Relaxed structures from a DFT study of the aqueous cleavage of the Ge-O bond of Ge(OH)3-OH by F⁻; 3 further explicit waters

They can include metastable forms and fragments. Learned potentials proposed many of the starting structures.

The reactants' complex (1 F, 1 Ge, 10 H and 7 O atoms, charge -1, singlet), relaxed in B3LYP-D4 in a continuum of water:
19
pbc="F F F"
O 1.114 -3.481 -0.389
Ge 0.627 -1.802 -0.076
O 0.892 -1.003 -1.63
O 1.666 -1.135 1.206
O -1.077 -1.819 0.428
F 0.739 1.549 -1.39
O -1.706 0.711 1.209
O 0.993 1.508 1.166
O -1.847 1.776 -1.348
H 0.892 -4.076 0.345
H 0.842 0.001 -1.555
H 1.509 -0.16 1.297
H -1.359 -0.917 0.747
H -0.803 1.044 1.401
H -1.896 1.097 0.32
H 0.955 1.623 0.169
H 1.513 2.247 1.514
H -2.203 1.136 -1.982
H -0.854 1.701 -1.432

The products' complex (1 F, 1 Ge, 10 H and 7 O atoms, charge -1, singlet), relaxed in B3LYP-D4 in a continuum of water:
19
pbc="F F F"
O -2.733 0.386 -1.628
Ge -1.209 -0.24 -0.882
O 0.249 -0.475 -1.943
O -1.177 -0.778 0.851
O 2.734 -0.067 -0.705
F -1.755 -2.005 -1.346
O 1.593 1.698 1.164
O 0.549 -0.231 2.911
O -0.671 1.453 -0.344
H -3.225 -0.353 -2.02
H 0.199 -1.348 -2.365
H -1.447 -1.708 0.899
H 2.459 0.565 -0.003
H 1.362 1.079 1.891
H 1.125 -1.004 3.013
H -0.068 -0.468 2.176
H 0.778 1.679 0.601
H 1.891 -0.249 -1.176
H -0.654 2.065 -1.094

An intermediate (1 F, 1 Ge, 10 H and 7 O atoms, charge -1, singlet), relaxed in B3LYP-D4 in a continuum of water:
19
pbc="F F F"
O -1.347 -0.85 0.426
Ge -0.103 -1.224 -0.84
O 0.404 0.063 -2.02
O 0.547 -2.9 -1.045
O 1.23 -0.764 0.371
F -1.526 -1.673 -2.022
O 1.356 0.958 2.441
O 0.031 2.635 -0.929
O -1.146 1.724 1.475
H -2.229 -1.028 0.064
H -0.158 0.013 -2.81
H -0.001 -3.381 -1.685
H 2.11 -0.874 -0.019
H 1.331 0.293 1.701
H 1.335 0.431 3.253
H 0.197 1.761 -1.345
H -0.405 2.402 -0.079
H -0.302 1.585 1.959
H -1.324 0.829 1.104

An intermediate (1 F, 1 Ge, 10 H and 7 O atoms, charge -1, singlet), relaxed in B3LYP-D4 in a continuum of water:
19
pbc="F F F"
O -0.676 -0.83 -2.484
Ge -0.104 -1.389 -0.87
O -1.083 -1.053 0.567
O 1.535 -2.11 -0.679
O 0.882 0.372 -0.83
F -0.885 -3.057 -1.098
O -0.797 2.377 -0.525
O 1.817 0.85 1.585
O -0.707 1.228 1.76
H -1.246 -1.511 -2.875
H -0.932 -0.156 1.031
H 1.461 -3.078 -0.669
H 1.368 0.499 0.046
H -0.882 2.017 0.432
H 0.242 1.152 -0.865
H 0.831 1.015 1.816
H 2.064 0.039 2.054
H -1.234 1.418 2.547
H -1.655 2.216 -0.943
